Relaxed structures from a DFT study of these cases:
- the reaction Mg* + Cl* + HI(g) → MgI* + HCl(g) at a top Mg atom (originally bonded to 5 Cl) on MgCl2(10-14)
- the reaction MgI* + Cl* → Mg vacancy + MgClI(g) at a top Mg atom (originally bonded to 5 Cl) on MgCl2(10-14)
- the reaction Mg* + 2 Cl* → Mg vacancy + MgCl2(g) at a top Mg atom (originally bonded to 5 Cl) on MgCl2(10-14)
- the reaction Mg* + 2 Cl* + HI(g) → Mg vacancy + MgClI(g) + HCl(g) at a top Mg atom (originally bonded to 5 Cl) on MgCl2(10-14)
- the etch reaction MgCl2(s) + HI(g) → MgClI(g) + HCl(g) of bulk MgCl2 (R-3m)
- a top Mg atom (originally bonded to 5 Cl) carrying 1 I (the surface has 1 Cl fewer) on MgCl2(10-14)

They can include metastable forms and reference structures, such as a clean host or a free molecule. Learned potentials proposed many of the starting structures, and made any amorphous part.

A slab (47 Cl, 1 I and 24 Mg atoms), relaxed in r2SCAN+rVV10 with the first 18 atoms held:
72
Lattice="13.0282 0 0 -5.1109 11.9838 0 0 0 27.5" pbc="T T F"
Cl 9.892 1.832 6.002
Cl 6.869 3.83 6.003
Cl 3.846 5.826 6.003
Cl 0.823 7.823 6.002
Cl -2.2 9.82 6
Cl 7.805 11.818 6
Cl 5.068 1.102 6.438
Cl 2.045 3.099 6.439
Cl -0.978 5.096 6.438
Cl 9.027 7.093 6.437
Cl 6.004 9.091 6.437
Cl 2.981 11.088 6.437
Mg 7.574 1.609 6.532
Mg 4.551 3.606 6.533
Mg 1.528 5.603 6.533
Mg -1.496 7.6 6.531
Mg 8.51 9.597 6.531
Mg 5.486 11.595 6.531
Mg 4.961 0.938 8.922
Mg 1.927 2.927 8.924
Mg -1.094 4.919 8.924
Mg 8.92 6.925 8.919
Mg 5.897 8.928 8.918
Mg 2.875 10.925 8.918
Cl 2.504 0.506 8.979
Cl 7.433 1.393 8.959
Cl -0.525 2.493 8.991
Cl 4.403 3.383 8.961
Cl 9.488 4.501 8.979
Cl 1.378 5.375 8.958
Cl 6.468 6.507 8.967
Cl -1.642 7.376 8.957
Cl 3.446 8.502 8.961
Cl 8.371 9.381 8.957
Cl 0.428 10.499 8.967
Cl 5.345 11.381 8.958
Cl 4.906 0.843 11.435
Cl 1.872 2.831 11.442
Cl 6.951 3.976 11.445
Cl -1.156 4.829 11.444
Cl 3.934 5.95 11.429
Cl 8.856 6.839 11.436
Cl 0.909 7.951 11.424
Cl 5.825 8.836 11.433
Cl -2.095 9.951 11.441
Cl 2.818 10.822 11.435
Mg 2.451 0.413 11.493
Cl 9.961 1.959 11.507
Mg -0.584 2.397 11.515
Mg 9.427 4.418 11.5
Mg 6.405 6.418 11.483
Mg 3.378 8.395 11.473
Mg 0.371 10.405 11.481
Cl 7.899 11.929 11.508
Mg 3.751 5.725 13.849
Mg 0.761 7.7 13.845
Mg 9.777 1.83 13.948
Mg 6.769 3.791 13.868
Mg -2.202 9.711 13.865
Cl 2.389 0.25 13.993
Cl -0.693 2.237 13.979
Cl 9.292 4.292 13.993
Cl 6.271 6.26 13.969
Cl 3.246 8.205 13.962
Cl 0.272 10.216 13.968
Mg 7.851 11.722 13.952
Cl 7.43 1.571 14.357
Cl 4.454 3.525 14.388
Cl 1.437 5.47 14.354
Cl -1.541 7.474 14.374
Cl 8.53 9.459 14.368
I 5.31 11.328 14.962

A slab (47 Cl, 1 I and 24 Mg atoms), relaxed in r2SCAN+rVV10 with the first 18 atoms held:
72
Lattice="13.0282 0 0 -5.1109 11.9838 0 0 0 27.5" pbc="T T F"
Cl 9.892 1.832 6.002
Cl 6.869 3.83 6.003
Cl 3.846 5.826 6.003
Cl 0.823 7.823 6.002
Cl -2.2 9.82 6
Cl 7.805 11.818 6
Cl 5.068 1.102 6.438
Cl 2.045 3.099 6.439
Cl -0.978 5.096 6.438
Cl 9.027 7.093 6.437
Cl 6.004 9.091 6.437
Cl 2.981 11.088 6.437
Mg 7.574 1.609 6.532
Mg 4.551 3.606 6.533
Mg 1.528 5.603 6.533
Mg -1.496 7.6 6.531
Mg 8.51 9.597 6.531
Mg 5.486 11.595 6.531
Mg 4.963 0.94 8.918
Mg 1.932 2.931 8.921
Mg -1.087 4.926 8.925
Mg 8.917 6.926 8.924
Mg 5.893 8.92 8.92
Mg 2.873 10.922 8.916
Cl 2.507 0.509 8.963
Cl 7.434 1.394 8.957
Cl -0.521 2.505 8.99
Cl 4.408 3.388 8.961
Cl 9.493 4.508 9
Cl 1.383 5.382 8.957
Cl 6.468 6.497 8.987
Cl -1.642 7.378 8.958
Cl 3.443 8.498 8.964
Cl 8.368 9.377 8.956
Cl 0.424 10.499 8.965
Cl 5.342 11.377 8.956
Cl 4.894 0.848 11.426
Cl 1.88 2.829 11.439
Cl 3.916 5.951 11.437
Cl 8.852 6.85 11.45
Cl 0.901 7.96 11.444
Cl 5.822 8.832 11.435
Cl -2.103 9.94 11.442
Cl 2.818 10.827 11.425
Cl 7.897 11.927 11.43
Mg 2.444 0.403 11.476
Cl 9.98 1.99 11.504
Mg -0.566 2.399 11.513
Cl 6.982 3.973 11.507
Mg 9.452 4.442 11.524
Cl -1.13 4.838 11.451
Mg 6.393 6.412 11.513
Mg 3.374 8.401 11.482
Mg 0.366 10.412 11.479
Mg 9.814 1.625 13.916
Mg 6.714 3.694 13.921
Mg 3.738 5.731 13.859
Mg 0.773 7.765 13.875
Mg -2.24 9.75 13.873
Mg 7.753 11.676 13.856
Cl 2.343 0.23 13.967
Cl -0.645 2.15 13.983
Cl 6.198 6.251 13.983
Cl 3.25 8.245 13.97
Cl 0.264 10.264 13.952
Cl 7.446 1.424 14.219
Cl 4.406 3.494 14.413
Cl 1.424 5.515 14.373
Cl 8.467 9.464 14.37
Cl 5.432 11.41 14.404
I 9.443 4.43 14.475
Cl -1.521 7.561 14.476

A slab (47 Cl, 1 I and 24 Mg atoms), relaxed in r2SCAN+rVV10 with the first 18 atoms held:
72
Lattice="13.0282 0 0 -5.1109 11.9838 0 0 0 27.5" pbc="T T F"
Cl 9.892 1.832 6.002
Cl 6.869 3.83 6.003
Cl 3.846 5.826 6.003
Cl 0.823 7.823 6.002
Cl -2.2 9.82 6
Cl 7.805 11.818 6
Cl 5.068 1.102 6.438
Cl 2.045 3.099 6.439
Cl -0.978 5.096 6.438
Cl 9.027 7.093 6.437
Cl 6.004 9.091 6.437
Cl 2.981 11.088 6.437
Mg 7.574 1.609 6.532
Mg 4.551 3.606 6.533
Mg 1.528 5.603 6.533
Mg -1.496 7.6 6.531
Mg 8.51 9.597 6.531
Mg 5.486 11.595 6.531
Mg 4.956 0.935 8.925
Cl 7.413 1.376 8.943
Mg 1.965 2.958 8.936
Mg -1.077 4.949 8.938
Mg 8.93 6.963 8.933
Mg 5.894 8.916 8.92
Mg 2.849 10.888 8.902
Cl 5.335 11.353 8.942
Cl 2.512 0.533 9.031
Cl -0.472 2.536 9.043
Cl 4.435 3.399 8.962
Cl 9.499 4.559 9.039
Cl 1.401 5.408 8.958
Cl 6.484 6.513 9.029
Cl -1.627 7.408 8.957
Cl 3.443 8.471 8.976
Cl 8.37 9.405 8.958
Cl 0.398 10.486 8.977
Cl 4.955 0.858 11.446
Cl 5.826 8.887 11.442
Cl 2.785 10.786 11.413
I 9.837 1.746 11.548
Cl 1.971 2.904 11.47
Cl -1.104 4.906 11.468
Cl 3.968 5.977 11.533
Cl 8.879 6.945 11.469
Cl 0.904 7.941 11.508
Mg 3.38 8.393 11.501
Cl -2.103 9.989 11.53
Mg 0.354 10.393 11.502
Cl 0.064 0.023 11.626
Mg 2.509 0.472 11.565
Mg -0.455 2.5 11.594
Cl 6.977 4.066 11.626
Mg 9.465 4.558 11.595
Mg 6.431 6.488 11.566
Mg 0.809 7.802 13.944
Mg 3.844 5.831 13.971
Cl 3.307 8.325 13.997
Mg -2.195 9.821 13.969
Cl 0.313 10.303 13.996
Cl 2.469 0.354 14.066
Cl -0.511 2.446 14.084
Mg 6.922 3.931 14.079
Cl 9.428 4.483 14.086
Cl 6.339 6.406 14.067
Mg 7.876 11.906 14.081
Mg 9.991 1.984 14.304
Cl 4.588 3.639 14.533
Cl 1.529 5.595 14.512
Cl -1.502 7.597 14.503
Cl 8.526 9.642 14.53
Cl 7.686 1.834 14.95
Cl 5.654 11.793 14.959

A molecule (1 Cl, 1 I and 1 Mg atoms), relaxed in r2SCAN+rVV10:
3
pbc="F F F"
Mg 0.027 -0.007 -0.116
Cl 0.521 -0.135 -2.225
I -0.548 0.142 2.341
